Relaxed surfaces of Gd2FeN3 (Immm)

Miller indices refer to the conventional cell with roughly a = 3.7 Å, b = 3.4 Å, c = 12.4 Å. A slab's termination, or an adsorbate's site, needn't be the most stable one. Unless it was free, the lattice is the bulk crystal's, which may come from another functional.

A (001) slab (4 Fe, 8 Gd and 12 N atoms), relaxed in r2SCAN:
24
Lattice="5.0547 0 0 -0.335 5.0311 0 0 0 25.4759" pbc="T T F"
N 0 0 7.694
N 2.36 2.516 7.694
Gd 2.527 0 7.852
Gd -0.167 2.516 7.852
Fe 0 0 9.636
N 3.707 1.258 9.641
Fe 2.36 2.516 9.636
N 1.012 3.773 9.641
Gd 2.527 0 11.497
Gd -0.167 2.516 11.497
N 0 0 11.632
N 2.36 2.516 11.632
N 2.527 0 13.844
N -0.167 2.516 13.844
Gd 0 0 13.979
Gd 2.36 2.516 13.979
Fe 2.527 0 15.84
N 1.18 1.258 15.835
Fe -0.167 2.516 15.84
N 3.54 3.773 15.835
Gd 0 0 17.624
Gd 2.36 2.516 17.624
N 2.527 0 17.782
N -0.167 2.516 17.782

A (110) slab (12 Fe, 24 Gd and 36 N atoms), relaxed in r2SCAN:
72
Lattice="5.0422 0 0 0 12.3115 0 0 0 30.5107" pbc="T T F"
N 3.952 0 7.987
N 5 4.349 8.848
N 5 7.963 8.848
Fe 2.471 0 8.928
Gd 4.875 1.781 8.949
Gd 4.875 10.531 8.949
Gd 2.33 4.192 9.031
Fe 4.689 6.156 8.986
Gd 2.33 8.119 9.031
N 2.416 2.006 9.072
N 2.416 10.305 9.072
N 0.999 0 10.216
N 3.466 6.156 10.201
N 2.167 4.181 11.413
N 2.167 8.131 11.413
Fe 4.727 0 11.475
Gd 2.184 1.782 11.467
N 4.717 1.979 11.477
Gd 4.717 4.307 11.496
Fe 2.157 6.156 11.457
Gd 4.717 8.004 11.496
N 4.717 10.333 11.477
Gd 2.184 10.529 11.467
N 0.839 6.156 12.72
N 3.372 0 12.768
Fe 2.027 0 14.018
Gd 4.536 1.822 13.988
N 2.023 1.972 14.029
N 4.533 4.185 13.963
Gd 2.023 4.316 14
Fe 4.531 6.156 13.981
Gd 2.023 7.996 14
N 4.533 8.126 13.963
N 2.023 10.34 14.029
Gd 4.536 10.49 13.988
N 3.196 6.156 15.235
N 0.671 0 15.276
Fe 4.378 0 16.529
Gd 1.844 1.84 16.511
N 4.376 1.971 16.547
N 1.843 4.184 16.482
Gd 4.373 4.334 16.522
Fe 1.839 6.156 16.492
Gd 4.373 7.978 16.522
N 1.843 8.128 16.482
N 4.376 10.341 16.547
Gd 1.844 10.472 16.511
N 0.495 6.156 17.742
N 3.028 0 17.791
Gd 4.192 1.849 19.015
N 4.192 4.177 19.034
Gd 1.683 4.374 19.044
Fe 4.182 6.156 19.036
Gd 1.683 7.938 19.044
N 4.192 8.134 19.034
Gd 4.192 10.463 19.015
Fe 1.71 0 19.054
N 1.7 1.975 19.098
N 1.7 10.336 19.098
N 0.401 0 20.31
N 2.868 6.156 20.295
N 1.451 4.149 21.439
N 1.451 8.162 21.439
Fe 4.22 0 21.525
Gd 1.536 1.964 21.48
Gd 1.536 10.348 21.48
Gd 4.034 4.375 21.562
Fe 1.396 6.156 21.583
Gd 4.034 7.936 21.562
N 3.909 1.807 21.662
N 3.909 10.505 21.662
N 4.957 6.156 22.523

A (011) slab (8 Fe, 16 Gd and 24 N atoms), relaxed in r2SCAN:
48
Lattice="6.652 0 0 2.0383 7.0857 0 0 0 27.6764" pbc="T T F"
Gd 2.702 1.137 7.903
Gd 3.721 4.68 7.903
N 4.762 0.548 8.514
N 5.781 4.091 8.514
Fe 6.56 0.028 8.73
Fe 7.579 3.57 8.73
N 0.574 1.751 8.866
N 1.594 5.294 8.866
N 2.897 2.998 9.217
N 3.916 6.541 9.217
Gd 5.113 2.363 9.961
Gd 6.132 5.906 9.961
Gd 1.75 1.421 11.057
Gd 2.769 4.964 11.057
N 3.922 0.796 11.708
N 4.941 4.339 11.708
Fe 5.749 0.269 12.183
N 6.283 2.033 12.19
Fe 6.769 3.812 12.183
N 7.302 5.576 12.19
N 1.967 3.277 12.648
N 2.986 6.82 12.648
Gd 4.137 2.654 13.316
Gd 5.156 6.197 13.316
Gd 0.858 1.685 14.36
Gd 1.877 5.228 14.36
N 3.029 1.062 15.028
N 4.048 4.605 15.028
Fe 4.879 0.528 15.493
N 5.365 2.306 15.487
Fe 5.898 4.071 15.493
N 6.384 5.849 15.487
N 0.054 0 15.969
N 1.074 3.543 15.969
Gd 3.246 2.918 16.62
Gd 4.265 6.461 16.62
Gd 6.535 1.976 17.715
Gd 7.554 5.519 17.715
N 2.099 1.341 18.46
N 3.118 4.884 18.46
N 4.421 2.588 18.81
N 5.44 6.131 18.81
Fe 4.068 0.769 18.947
Fe 5.088 4.312 18.947
N 5.866 0.248 19.162
N 6.886 3.791 19.162
Gd 2.294 3.202 19.773
Gd 3.313 6.745 19.773
